Relaxed structures from a DFT study of the C11b MoSi2(110) / 2.8 C atoms per nm² / C11b MoSi2(110) junction

They can include metastable forms and reference structures, such as a clean host or a free molecule. Learned potentials proposed many of the starting structures, and made any amorphous part.

The stack (C2Mo40Si80), relaxed in r2SCAN under constraints:
122
Lattice="9.0347 0 0 4.4961 7.8366 0 0 0 34" pbc="T T F"
Si 1.114 0.645 6.5
Si 5.632 0.645 6.5
Mo 3.383 1.959 6.5
Mo 7.9 1.959 6.5
Si 5.651 3.273 6.5
Si 10.168 3.273 6.5
Si 3.362 4.564 6.5
Si 7.88 4.564 6.5
Mo 5.631 5.877 6.5
Mo 10.148 5.877 6.5
Si 7.899 7.191 6.5
Si 12.417 7.191 6.5
Mo 0 0 8.764
Mo 4.517 0 8.764
Si 2.268 1.314 8.764
Si 6.786 1.314 8.764
Si 4.497 2.604 8.764
Si 9.014 2.604 8.764
Mo 2.248 3.918 8.764
Mo 6.765 3.918 8.764
Si 4.516 5.232 8.764
Si 9.034 5.232 8.764
Si 6.745 6.523 8.764
Si 11.262 6.523 8.764
Si 1.119 0.649 11.007
Si 5.631 0.643 11.026
Mo 3.383 1.961 11.039
Mo 7.899 1.957 11.039
Si 5.652 3.275 11.026
Si 10.163 3.269 11.007
Si 3.363 4.562 11.016
Si 7.875 4.564 11.025
Mo 5.634 5.883 11.033
Mo 10.145 5.872 11.033
Si 7.903 7.191 11.025
Si 12.415 7.192 11.016
Mo 4.529 0.003 13.311
Mo 9.039 0.01 13.294
Si 2.274 1.306 13.286
Si 6.779 1.328 13.287
Si 4.503 2.59 13.288
Si 9.008 2.613 13.286
Mo 2.243 3.908 13.294
Mo 6.753 3.915 13.311
Si 4.525 5.249 13.265
Si 9.024 5.221 13.29
Si 6.755 6.534 13.29
Si 11.253 6.506 13.265
Si 3.439 4.396 15.383
Si 12.339 7.359 15.383
Mo 5.705 5.869 15.528
Mo 10.074 5.885 15.53
Si 1.146 0.678 15.573
Si 5.61 0.657 15.603
Mo 3.376 1.947 15.599
Mo 7.905 1.972 15.6
Si 10.137 3.24 15.572
Si 5.671 3.262 15.602
Si 7.877 4.576 15.585
Si 7.901 7.179 15.585
C 11.774 5.513 16.741
C 4.006 6.246 16.74
Mo 4.502 0.002 17.881
Si 2.258 1.323 17.896
Si 6.785 1.339 17.878
Si 4.495 2.582 17.877
Si 9.022 2.597 17.896
Mo 6.778 3.918 17.881
Si 8.989 5.222 17.908
Si 6.787 6.535 17.908
Mo 9.063 0.07 17.952
Mo 2.217 3.851 17.95
Si 4.622 5.083 18.097
Si 11.154 6.675 18.098
Si 1.128 0.65 20.191
Si 5.621 0.659 20.193
Mo 3.389 1.969 20.169
Mo 7.89 1.952 20.17
Si 5.659 3.262 20.193
Si 10.152 3.271 20.19
Si 3.342 4.566 20.215
Si 7.882 4.556 20.194
Mo 5.64 5.878 20.186
Mo 10.135 5.88 20.186
Si 7.894 7.202 20.194
Si 12.434 7.192 20.215
Mo 0.004 0.002 22.447
Mo 4.518 0.001 22.442
Mo 6.761 3.92 22.442
Mo 11.275 3.919 22.447
Si 2.268 1.319 22.455
Si 6.786 1.315 22.455
Si 4.493 2.606 22.455
Si 9.011 2.602 22.455
Si 4.515 5.232 22.464
Si 9.026 5.231 22.473
Si 6.749 6.527 22.473
Si 11.26 6.526 22.464
Si 1.112 0.647 24.717
Si 5.63 0.647 24.717
Mo 3.381 1.961 24.717
Mo 7.898 1.961 24.717
Si 5.649 3.274 24.717
Si 10.166 3.274 24.717
Si 3.36 4.565 24.717
Si 7.878 4.565 24.717
Mo 5.629 5.879 24.717
Mo 10.146 5.879 24.717
Si 7.897 7.193 24.717
Si 12.414 7.193 24.717
Mo 4.515 0.001 26.98
Mo 9.033 0.001 26.98
Si 2.266 1.315 26.98
Si 6.784 1.315 26.98
Si 4.495 2.606 26.98
Si 9.012 2.606 26.98
Mo 6.763 3.92 26.98
Mo 11.281 3.92 26.98
Si 4.514 5.234 26.98
Si 9.032 5.234 26.98
Si 6.743 6.524 26.98
Si 11.26 6.524 26.98

The stack (C2Mo40Si80), relaxed in r2SCAN under constraints:
122
Lattice="9.0347 0 0 4.4961 7.8366 0 0 0 34" pbc="T T F"
Si 1.114 0.645 6.5
Si 5.632 0.645 6.5
Mo 3.383 1.959 6.5
Mo 7.9 1.959 6.5
Si 5.651 3.273 6.5
Si 10.168 3.273 6.5
Si 3.362 4.564 6.5
Si 7.88 4.564 6.5
Mo 5.631 5.877 6.5
Mo 10.148 5.877 6.5
Si 7.899 7.191 6.5
Si 12.417 7.191 6.5
Mo 0 0 8.764
Mo 4.517 0 8.764
Si 2.268 1.314 8.764
Si 6.786 1.314 8.764
Si 4.497 2.604 8.764
Si 9.014 2.604 8.764
Mo 2.248 3.918 8.764
Mo 6.765 3.918 8.764
Si 4.516 5.232 8.764
Si 9.034 5.232 8.764
Si 6.745 6.523 8.764
Si 11.262 6.523 8.764
Si 1.117 0.645 11.017
Si 5.625 0.646 11.017
Mo 3.384 1.961 11.032
Mo 7.904 1.952 11.027
Si 5.652 3.275 11.03
Si 10.171 3.28 11.017
Si 3.367 4.567 11.023
Si 7.877 4.564 11.03
Mo 5.627 5.883 11.038
Mo 10.146 5.878 11.032
Si 7.893 7.188 11.023
Si 12.415 7.189 11.017
Si 2.268 1.332 13.27
Si 6.767 1.302 13.255
Si 4.493 2.606 13.299
Si 9.034 2.615 13.255
Mo 2.265 3.93 13.295
Mo 6.755 3.937 13.296
Si 4.522 5.227 13.309
Si 9.034 5.236 13.299
Si 6.747 6.515 13.309
Si 11.246 6.532 13.27
Mo 4.499 7.831 13.315
Mo 8.994 7.828 13.295
Mo 7.815 2.105 15.379
Si 1.261 0.586 15.478
Si 5.555 0.643 15.522
Si 10.208 3.338 15.522
Si 12.394 7.035 15.478
Mo 3.368 1.933 15.6
Si 5.632 3.263 15.602
Si 3.387 4.521 15.627
Si 7.897 4.575 15.602
Mo 5.642 5.857 15.621
Mo 10.177 5.877 15.6
Si 7.923 7.148 15.627
C 7.863 0.56 16.757
C 9.132 1.295 16.757
Si 4.532 2.544 17.887
Mo 2.278 3.815 17.914
Mo 6.813 3.835 17.893
Si 4.558 5.117 17.913
Si 9.068 5.171 17.887
Si 6.823 6.429 17.913
Mo 9.087 7.759 17.914
Si 2.404 1.212 17.992
Si 6.699 1.269 18.036
Si 9.096 2.657 18.036
Si 11.282 6.354 17.993
Mo 4.64 7.587 18.135
Si 5.691 0.523 20.244
Mo 3.461 1.864 20.219
Mo 7.957 1.86 20.2
Si 5.709 3.176 20.205
Si 10.245 3.16 20.244
Si 3.421 4.456 20.216
Si 7.934 4.465 20.205
Mo 5.701 5.755 20.219
Mo 10.191 5.761 20.219
Si 7.963 7.086 20.216
Si 1.193 0.553 20.259
Si 12.457 7.077 20.259
Si 2.336 1.207 22.498
Si 6.844 1.209 22.497
Si 4.563 2.502 22.491
Si 9.076 2.501 22.497
Mo 2.311 3.813 22.483
Mo 6.829 3.807 22.476
Si 4.58 5.127 22.484
Si 9.089 5.123 22.491
Si 6.804 6.415 22.484
Si 11.32 6.411 22.498
Mo 4.553 7.738 22.488
Mo 9.073 7.729 22.483
Si 1.176 0.539 24.75
Si 5.693 0.539 24.75
Mo 3.444 1.853 24.75
Mo 7.961 1.853 24.75
Si 5.712 3.166 24.75
Si 10.23 3.166 24.75
Si 3.424 4.457 24.75
Si 7.941 4.457 24.75
Mo 5.692 5.771 24.75
Mo 10.209 5.771 24.75
Si 7.96 7.085 24.75
Si 12.478 7.085 24.75
Si 2.33 1.207 27.014
Si 6.847 1.207 27.014
Si 4.558 2.498 27.014
Si 9.076 2.498 27.014
Mo 2.309 3.812 27.014
Mo 6.827 3.812 27.014
Si 4.578 5.126 27.014
Si 9.095 5.126 27.014
Si 6.806 6.416 27.014
Si 11.324 6.416 27.014
Mo 4.557 7.73 27.014
Mo 9.075 7.73 27.014

The stack (C2Mo40Si80), relaxed in r2SCAN under constraints:
122
Lattice="9.0347 0 0 4.4961 7.8366 0 0 0 34" pbc="T T F"
Si 1.114 0.645 6.5
Si 5.632 0.645 6.5
Mo 3.383 1.959 6.5
Mo 7.9 1.959 6.5
Si 5.651 3.273 6.5
Si 10.168 3.273 6.5
Si 3.362 4.564 6.5
Si 7.88 4.564 6.5
Mo 5.631 5.877 6.5
Mo 10.148 5.877 6.5
Si 7.899 7.191 6.5
Si 12.417 7.191 6.5
Mo 0 0 8.764
Mo 4.517 0 8.764
Si 2.268 1.314 8.764
Si 6.786 1.314 8.764
Si 4.497 2.604 8.764
Si 9.014 2.604 8.764
Mo 2.248 3.918 8.764
Mo 6.765 3.918 8.764
Si 4.516 5.232 8.764
Si 9.034 5.232 8.764
Si 6.745 6.523 8.764
Si 11.262 6.523 8.764
Si 1.124 0.649 11.008
Si 5.626 0.648 11.014
Mo 3.384 1.959 11.033
Mo 7.905 1.962 11.033
Si 5.653 3.277 11.026
Si 10.169 3.272 11.037
Si 3.36 4.56 11.026
Si 7.879 4.565 11.037
Mo 5.63 5.878 11.033
Mo 10.143 5.874 11.033
Si 7.889 7.187 11.008
Si 12.422 7.188 11.014
Si 6.813 1.334 13.23
Si 11.235 6.502 13.231
Mo 4.496 0.011 13.276
Si 2.256 1.314 13.312
Si 4.478 2.63 13.282
Si 9.025 2.614 13.327
Mo 2.255 3.9 13.318
Mo 6.758 3.936 13.318
Si 4.535 5.207 13.282
Si 9.023 5.222 13.327
Si 6.757 6.522 13.312
Mo 4.518 7.826 13.276
Si 5.501 0.927 15.272
Si 12.547 6.91 15.273
Mo 7.908 1.975 15.503
Mo 10.141 5.861 15.504
Si 5.662 3.324 15.641
Si 10.13 3.29 15.615
Si 3.352 4.513 15.641
Si 7.919 4.546 15.615
Si 1.085 0.647 15.655
Mo 3.355 1.957 15.65
Mo 5.659 5.88 15.65
Si 7.929 7.189 15.655
C 6.776 0 16.09
C 6.776 0 17.506
Si 9.001 2.578 17.94
Mo 6.782 3.941 17.945
Mo 11.267 3.895 17.945
Si 9.047 5.258 17.94
Si 2.265 1.271 17.98
Si 4.448 2.62 17.954
Si 4.566 5.216 17.954
Si 6.749 6.565 17.98
Mo 4.5 0.002 18.092
Mo 4.514 7.835 18.092
Si 6.607 1.567 18.323
Si 11.441 6.27 18.323
Si 1.128 0.65 20.269
Mo 3.371 1.974 20.277
Mo 7.902 1.983 20.319
Si 5.639 3.302 20.313
Si 10.163 3.262 20.284
Si 3.375 4.535 20.313
Si 7.885 4.574 20.284
Mo 5.643 5.862 20.277
Mo 10.147 5.853 20.319
Si 7.885 7.187 20.269
Si 5.601 0.632 20.365
Si 12.448 7.205 20.365
Mo 0.005 0.003 22.562
Si 2.268 1.315 22.559
Si 6.786 1.32 22.582
Si 4.492 2.605 22.569
Si 9.022 2.611 22.587
Mo 2.248 3.919 22.562
Mo 6.765 3.917 22.562
Si 4.521 5.232 22.57
Si 9.026 5.225 22.587
Si 6.746 6.521 22.559
Si 11.262 6.516 22.582
Mo 9.008 7.834 22.562
Si 1.114 0.645 24.831
Si 5.632 0.645 24.831
Mo 3.383 1.959 24.831
Mo 7.9 1.959 24.831
Si 5.651 3.273 24.831
Si 10.168 3.273 24.831
Si 3.362 4.564 24.831
Si 7.88 4.564 24.831
Mo 5.631 5.877 24.831
Mo 10.148 5.877 24.831
Si 7.899 7.191 24.831
Si 12.416 7.191 24.831
Mo 0 0 27.095
Mo 4.517 0 27.095
Si 2.268 1.314 27.095
Si 6.786 1.314 27.095
Si 4.497 2.605 27.095
Si 9.014 2.605 27.095
Mo 2.248 3.918 27.095
Mo 6.765 3.918 27.095
Si 4.516 5.232 27.095
Si 9.034 5.232 27.095
Si 6.745 6.523 27.095
Si 11.262 6.523 27.095

The stack (C2Mo39Si78), relaxed in r2SCAN under constraints:
119
Lattice="9.0347 0 0 4.4961 7.8366 0 0 0 34" pbc="T T F"
Si 1.114 0.645 6.5
Si 5.632 0.645 6.5
Mo 3.383 1.959 6.5
Mo 7.9 1.959 6.5
Si 5.651 3.273 6.5
Si 10.168 3.273 6.5
Si 3.362 4.564 6.5
Si 7.88 4.564 6.5
Mo 5.631 5.877 6.5
Mo 10.148 5.877 6.5
Si 7.899 7.191 6.5
Si 12.417 7.191 6.5
Mo 0 0 8.764
Mo 4.517 0 8.764
Si 2.268 1.314 8.764
Si 6.786 1.314 8.764
Si 4.497 2.604 8.764
Si 9.014 2.604 8.764
Mo 2.248 3.918 8.764
Mo 6.765 3.918 8.764
Si 4.516 5.232 8.764
Si 9.034 5.232 8.764
Si 6.745 6.523 8.764
Si 11.262 6.523 8.764
Si 1.114 0.644 11.044
Si 5.635 0.652 11.042
Mo 3.382 1.958 10.993
Mo 7.896 1.96 11.006
Si 10.165 3.266 11.024
Si 3.373 4.567 11.037
Si 7.879 4.562 11.03
Mo 5.631 5.876 11.005
Mo 10.148 5.879 11.027
Si 7.893 7.191 11.029
Si 12.403 7.186 11.046
Si 5.636 3.264 11.058
Si 2.283 1.324 13.237
Mo 0.021 0.017 13.251
Mo 4.5 0.006 13.276
Si 6.77 1.297 13.289
Si 9.045 2.602 13.277
Mo 2.256 3.907 13.253
Mo 6.758 3.919 13.267
Si 4.508 5.23 13.292
Si 9.024 5.229 13.279
Si 6.762 6.541 13.277
Si 4.46 2.59 13.414
Si 11.307 6.548 13.413
C 0.355 0.278 15.407
Si 5.853 0.44 15.511
Mo 7.924 1.958 15.499
Si 5.676 3.233 15.513
Si 10.203 3.276 15.496
Si 7.873 4.564 15.512
Si 3.314 4.765 15.503
Mo 10.092 5.807 15.51
Mo 5.666 5.935 15.524
Si 7.895 7.376 15.546
C 1.598 0.295 16.002
Si 2.378 1.26 17.55
Si 11.347 6.495 17.608
Si 6.83 1.238 17.731
Si 4.527 2.522 17.656
Si 9.084 2.551 17.73
Si 4.547 5.167 17.726
Si 9.086 5.16 17.744
Mo 4.6 7.807 17.689
Mo 2.304 3.842 17.751
Mo 6.8 3.86 17.762
Si 6.861 6.415 17.828
Mo 9.07 7.769 17.797
Si 1.195 0.589 19.92
Si 5.701 0.588 19.991
Mo 3.451 1.902 20.03
Mo 7.968 1.885 20.001
Si 5.698 3.198 19.976
Si 10.236 3.194 19.988
Si 3.429 4.498 19.985
Si 7.944 4.492 19.999
Mo 5.687 5.816 20.012
Mo 10.218 5.808 19.99
Si 7.959 7.141 20.019
Si 12.481 7.121 19.984
Si 2.327 1.246 22.243
Si 4.56 2.537 22.24
Si 9.083 2.536 22.247
Si 9.098 5.163 22.244
Si 11.331 6.458 22.246
Si 6.848 1.244 22.25
Mo 6.828 3.849 22.265
Mo 2.307 3.856 22.272
Si 4.574 5.162 22.255
Si 6.809 6.459 22.255
Mo 4.561 7.77 22.263
Mo 9.081 7.763 22.274
Si 1.179 0.578 24.518
Si 5.696 0.578 24.518
Mo 3.447 1.892 24.518
Mo 7.965 1.892 24.518
Si 5.716 3.205 24.518
Si 10.233 3.205 24.518
Si 3.427 4.496 24.518
Si 7.944 4.496 24.518
Mo 5.695 5.81 24.518
Mo 10.213 5.81 24.518
Si 7.964 7.124 24.518
Si 12.481 7.124 24.518
Si 2.333 1.246 26.782
Si 6.85 1.246 26.782
Si 4.561 2.537 26.782
Si 9.079 2.537 26.782
Mo 2.312 3.851 26.782
Mo 6.83 3.851 26.782
Si 4.581 5.165 26.782
Si 9.098 5.165 26.782
Si 6.809 6.455 26.782
Si 11.327 6.455 26.782
Mo 4.561 7.769 26.782
Mo 9.078 7.769 26.782

The stack (C2Mo39Si78), relaxed in r2SCAN under constraints:
119
Lattice="9.0347 0 0 4.4961 7.8366 0 0 0 34" pbc="T T F"
Si 1.114 0.645 6.5
Si 5.632 0.645 6.5
Mo 3.383 1.959 6.5
Mo 7.9 1.959 6.5
Si 5.651 3.273 6.5
Si 10.168 3.273 6.5
Si 3.362 4.564 6.5
Si 7.88 4.564 6.5
Mo 5.631 5.877 6.5
Mo 10.148 5.877 6.5
Si 7.899 7.191 6.5
Si 12.417 7.191 6.5
Mo 0 0 8.764
Mo 4.517 0 8.764
Si 2.268 1.314 8.764
Si 6.786 1.314 8.764
Si 4.497 2.604 8.764
Si 9.014 2.604 8.764
Mo 2.248 3.918 8.764
Mo 6.765 3.918 8.764
Si 4.516 5.232 8.764
Si 9.034 5.232 8.764
Si 6.745 6.523 8.764
Si 11.262 6.523 8.764
Si 1.114 0.643 11.018
Si 5.633 0.651 11.02
Mo 3.379 1.957 11.022
Mo 7.904 1.953 11.032
Si 5.643 3.265 11.042
Si 10.158 3.269 11.023
Si 3.36 4.56 11
Si 7.875 4.56 11.023
Mo 5.628 5.884 11.02
Mo 10.141 5.874 11.034
Si 7.89 7.189 11.022
Si 12.415 7.191 11.058
Si 2.273 1.328 13.248
Si 4.527 5.171 13.212
Mo 4.506 0.006 13.28
Si 6.77 1.326 13.291
Si 9.053 2.576 13.318
Mo 2.257 3.912 13.279
Mo 6.759 3.93 13.277
Si 9.018 5.231 13.275
Si 11.28 6.531 13.304
Si 6.73 6.577 13.315
Mo 13.486 7.817 13.343
Si 4.463 2.574 13.383
C 12.406 6.69 15.096
Si 5.526 0.779 15.524
Mo 7.879 2.017 15.526
Si 5.667 3.324 15.521
Si 10.151 3.334 15.526
Si 3.367 4.543 15.511
Si 7.895 4.582 15.519
Mo 5.534 5.932 15.507
Mo 10.167 5.902 15.499
Si 7.946 7.168 15.528
C 13.158 7.741 15.596
Si 4.459 2.633 17.689
Si 9.054 2.627 17.73
Mo 11.292 3.96 17.748
Si 6.731 6.622 17.723
Mo 4.499 0.057 17.755
Mo 9.033 0.058 17.782
Si 6.773 1.349 17.757
Si 2.263 1.369 17.788
Mo 6.75 3.975 17.752
Si 4.501 5.284 17.786
Si 9.019 5.28 17.752
Si 11.277 6.586 17.752
Si 1.119 0.708 20.014
Si 5.634 0.709 20.016
Mo 3.381 2.015 20.025
Mo 7.897 2.022 20.019
Si 5.641 3.324 19.998
Si 10.159 3.323 20.017
Si 3.369 4.617 20.021
Si 7.872 4.616 20.01
Mo 5.633 5.931 20.022
Mo 10.146 5.932 19.994
Si 7.886 7.244 20.016
Si 12.422 7.252 19.989
Mo 4.518 0.054 22.279
Mo 9.032 0.058 22.281
Si 2.267 1.372 22.276
Si 6.783 1.369 22.273
Si 4.497 2.663 22.28
Si 9.013 2.663 22.277
Mo 6.762 3.975 22.279
Mo 11.279 3.98 22.28
Si 4.513 5.291 22.274
Si 9.029 5.288 22.274
Si 6.745 6.581 22.279
Si 11.263 6.582 22.27
Si 1.111 0.704 24.539
Si 5.629 0.704 24.539
Mo 3.38 2.018 24.539
Mo 7.897 2.018 24.539
Si 5.648 3.331 24.539
Si 10.166 3.331 24.539
Si 3.359 4.622 24.539
Si 7.877 4.622 24.539
Mo 5.628 5.936 24.539
Mo 10.145 5.936 24.539
Si 7.896 7.25 24.539
Si 12.414 7.25 24.539
Mo 4.515 0.058 26.803
Mo 9.032 0.058 26.803
Si 2.266 1.372 26.803
Si 6.783 1.372 26.803
Si 4.494 2.663 26.803
Si 9.011 2.663 26.803
Mo 6.763 3.977 26.803
Mo 11.28 3.977 26.803
Si 4.514 5.29 26.803
Si 9.031 5.29 26.803
Si 6.742 6.581 26.803
Si 11.26 6.581 26.803

The stack (C2Mo40Si80), relaxed in r2SCAN under constraints:
122
Lattice="9.0347 0 0 4.4961 7.8366 0 0 0 34" pbc="T T F"
Si 1.114 0.645 6.5
Si 5.632 0.645 6.5
Mo 3.383 1.959 6.5
Mo 7.9 1.959 6.5
Si 5.651 3.273 6.5
Si 10.168 3.273 6.5
Si 3.362 4.564 6.5
Si 7.88 4.564 6.5
Mo 5.631 5.877 6.5
Mo 10.148 5.877 6.5
Si 7.899 7.191 6.5
Si 12.417 7.191 6.5
Mo 0 0 8.764
Mo 4.517 0 8.764
Si 2.268 1.314 8.764
Si 6.786 1.314 8.764
Si 4.497 2.604 8.764
Si 9.014 2.604 8.764
Mo 2.248 3.918 8.764
Mo 6.765 3.918 8.764
Si 4.516 5.232 8.764
Si 9.034 5.232 8.764
Si 6.745 6.523 8.764
Si 11.262 6.523 8.764
Si 1.114 0.642 11.024
Si 5.631 0.645 11.025
Mo 3.376 1.96 11.029
Mo 7.901 1.955 11.041
Si 5.653 3.275 11.013
Si 10.164 3.271 11.008
Si 3.363 4.57 11.017
Si 7.881 4.566 11.013
Mo 5.633 5.881 11.041
Mo 10.149 5.877 11.032
Si 7.9 7.192 11.027
Si 12.418 7.192 11.028
Si 4.489 2.599 13.244
Mo 4.524 0.013 13.295
Si 2.265 1.302 13.293
Si 6.794 1.315 13.289
Si 9.015 2.608 13.283
Mo 6.763 3.919 13.296
Mo 11.278 3.918 13.279
Si 4.538 5.239 13.291
Si 9.021 5.23 13.273
Si 6.756 6.524 13.315
Si 11.255 6.536 13.287
Mo 4.499 7.824 13.343
Si 5.677 3.156 15.425
Si 3.419 4.437 15.404
Mo 3.381 1.964 15.515
Si 10.17 3.262 15.535
Mo 10.046 5.893 15.491
Si 5.662 0.645 15.565
Si 1.179 0.652 15.618
Mo 7.928 1.994 15.593
Si 7.926 4.588 15.556
Mo 5.724 5.888 15.648
Si 7.925 7.215 15.595
Si 12.479 7.284 15.596
C 11.833 5.737 16.541
C 5.225 4.182 16.933
Mo 11.334 4.031 17.827
Mo 4.635 0.088 17.882
Si 2.349 1.431 17.857
Si 6.9 1.437 17.91
Si 4.58 2.635 17.879
Si 9.134 2.703 17.88
Si 9.133 5.331 17.919
Si 6.889 6.657 17.94
Mo 0.147 0.118 17.96
Mo 7.013 4.026 17.983
Si 11.382 6.763 18.05
Si 4.604 5.482 18.071
Mo 3.524 2.095 20.132
Si 1.263 0.78 20.182
Si 5.768 0.768 20.186
Mo 8.038 2.07 20.18
Si 5.804 3.383 20.188
Si 10.302 3.395 20.16
Si 3.486 4.68 20.184
Si 8.038 4.689 20.202
Mo 5.781 6.001 20.196
Mo 10.296 6 20.179
Si 8.043 7.311 20.192
Si 12.57 7.32 20.231
Mo 0.152 0.123 22.445
Mo 4.661 0.127 22.434
Si 6.932 1.437 22.45
Si 4.641 2.727 22.447
Si 9.159 2.727 22.448
Mo 2.391 4.038 22.433
Mo 6.909 4.042 22.443
Si 2.414 1.44 22.45
Si 4.661 5.349 22.458
Si 9.178 5.353 22.462
Si 6.895 6.648 22.467
Si 11.406 6.644 22.461
Si 1.26 0.769 24.711
Si 5.777 0.769 24.711
Mo 3.529 2.082 24.711
Mo 8.046 2.082 24.711
Si 5.797 3.396 24.711
Si 10.314 3.396 24.711
Si 3.508 4.687 24.711
Si 8.026 4.687 24.711
Mo 5.777 6.001 24.711
Mo 10.294 6.001 24.711
Si 8.045 7.314 24.711
Si 12.562 7.314 24.711
Mo 0.146 0.123 26.975
Mo 4.663 0.123 26.975
Si 2.414 1.437 26.975
Si 6.932 1.437 26.975
Si 4.643 2.728 26.975
Si 9.16 2.728 26.975
Mo 2.394 4.041 26.975
Mo 6.911 4.041 26.975
Si 4.662 5.355 26.975
Si 9.18 5.355 26.975
Si 6.891 6.646 26.975
Si 11.408 6.646 26.975

The stack (C2Mo39Si78), relaxed in r2SCAN under constraints:
119
Lattice="9.0347 0 0 4.4961 7.8366 0 0 0 34" pbc="T T F"
Si 1.114 0.645 6.5
Si 5.632 0.645 6.5
Mo 3.383 1.959 6.5
Mo 7.9 1.959 6.5
Si 5.651 3.273 6.5
Si 10.168 3.273 6.5
Si 3.362 4.564 6.5
Si 7.88 4.564 6.5
Mo 5.631 5.877 6.5
Mo 10.148 5.877 6.5
Si 7.899 7.191 6.5
Si 12.417 7.191 6.5
Mo 0 0 8.764
Mo 4.517 0 8.764
Si 2.268 1.314 8.764
Si 6.786 1.314 8.764
Si 4.497 2.604 8.764
Si 9.014 2.604 8.764
Mo 2.248 3.918 8.764
Mo 6.765 3.918 8.764
Si 4.516 5.232 8.764
Si 9.034 5.232 8.764
Si 6.745 6.523 8.764
Si 11.262 6.523 8.764
Si 1.12 0.649 11.027
Si 5.635 0.65 11.027
Mo 3.382 1.965 11.014
Mo 7.898 1.959 11.018
Si 5.648 3.27 11.039
Si 10.166 3.269 11.039
Si 3.366 4.564 11.035
Si 7.88 4.563 11.026
Mo 5.63 5.877 11.015
Mo 10.151 5.872 11.014
Si 7.899 7.194 11.041
Si 12.416 7.192 11.031
Mo 4.501 0.002 13.262
Mo 9.033 0.015 13.267
Si 2.265 1.31 13.31
Si 6.768 1.305 13.341
Si 4.503 2.596 13.301
Si 9.005 2.595 13.292
Mo 2.247 3.903 13.299
Mo 6.766 3.906 13.276
Si 4.521 5.234 13.312
Si 9.014 5.225 13.285
Si 6.747 6.526 13.28
Si 11.254 6.533 13.264
Si 10.143 3.288 15.546
Mo 5.615 5.887 15.489
Mo 10.131 5.878 15.483
Si 12.444 7.146 15.466
Si 7.911 7.194 15.514
Si 1.16 0.607 15.628
Mo 3.406 1.949 15.606
Mo 7.872 1.956 15.566
Si 5.636 3.295 15.556
Si 3.369 4.584 15.584
Si 7.834 4.607 15.603
Si 5.634 0.606 15.74
C 6.826 0.896 17.3
Mo 8.865 0.17 17.747
Si 9.014 5.32 17.747
Si 11.115 6.769 17.691
Si 2.191 1.5 17.829
Si 8.969 2.744 17.787
Mo 6.685 3.933 17.832
Mo 11.215 4.045 17.789
Si 4.534 5.408 17.788
Si 4.494 2.6 17.886
C 6.299 1.803 18.278
Si 5.456 0.913 19.839
Si 7.727 4.871 19.949
Si 0.986 0.833 19.974
Mo 7.742 2.184 20.012
Si 10.025 3.491 20.031
Si 3.24 4.806 19.994
Mo 10.007 6.15 19.971
Si 12.284 7.415 20.02
Mo 3.231 2.192 20.093
Si 5.481 3.567 20.11
Mo 5.489 6.107 20.086
Si 7.764 7.448 20.061
Si 6.625 1.549 22.233
Mo 4.368 0.233 22.315
Mo 8.88 0.253 22.302
Si 2.109 1.547 22.288
Si 4.359 2.841 22.31
Si 8.86 2.851 22.284
Mo 6.632 4.158 22.31
Mo 11.126 4.172 22.279
Si 4.375 5.483 22.262
Si 8.884 5.479 22.264
Si 6.608 6.772 22.295
Si 11.116 6.781 22.276
Si 0.971 0.894 24.548
Si 5.488 0.894 24.548
Mo 3.239 2.207 24.548
Mo 7.757 2.207 24.548
Si 5.508 3.521 24.548
Si 10.025 3.521 24.548
Si 3.219 4.812 24.548
Si 7.736 4.812 24.548
Mo 5.487 6.126 24.548
Mo 10.005 6.126 24.548
Si 7.756 7.439 24.548
Si 12.273 7.439 24.548
Mo 4.374 0.248 26.812
Mo 8.891 0.248 26.812
Si 2.125 1.562 26.812
Si 6.642 1.562 26.812
Si 4.354 2.853 26.812
Si 8.871 2.853 26.812
Mo 6.622 4.167 26.812
Mo 11.139 4.167 26.812
Si 4.373 5.48 26.812
Si 8.89 5.48 26.812
Si 6.602 6.771 26.812
Si 11.119 6.771 26.812
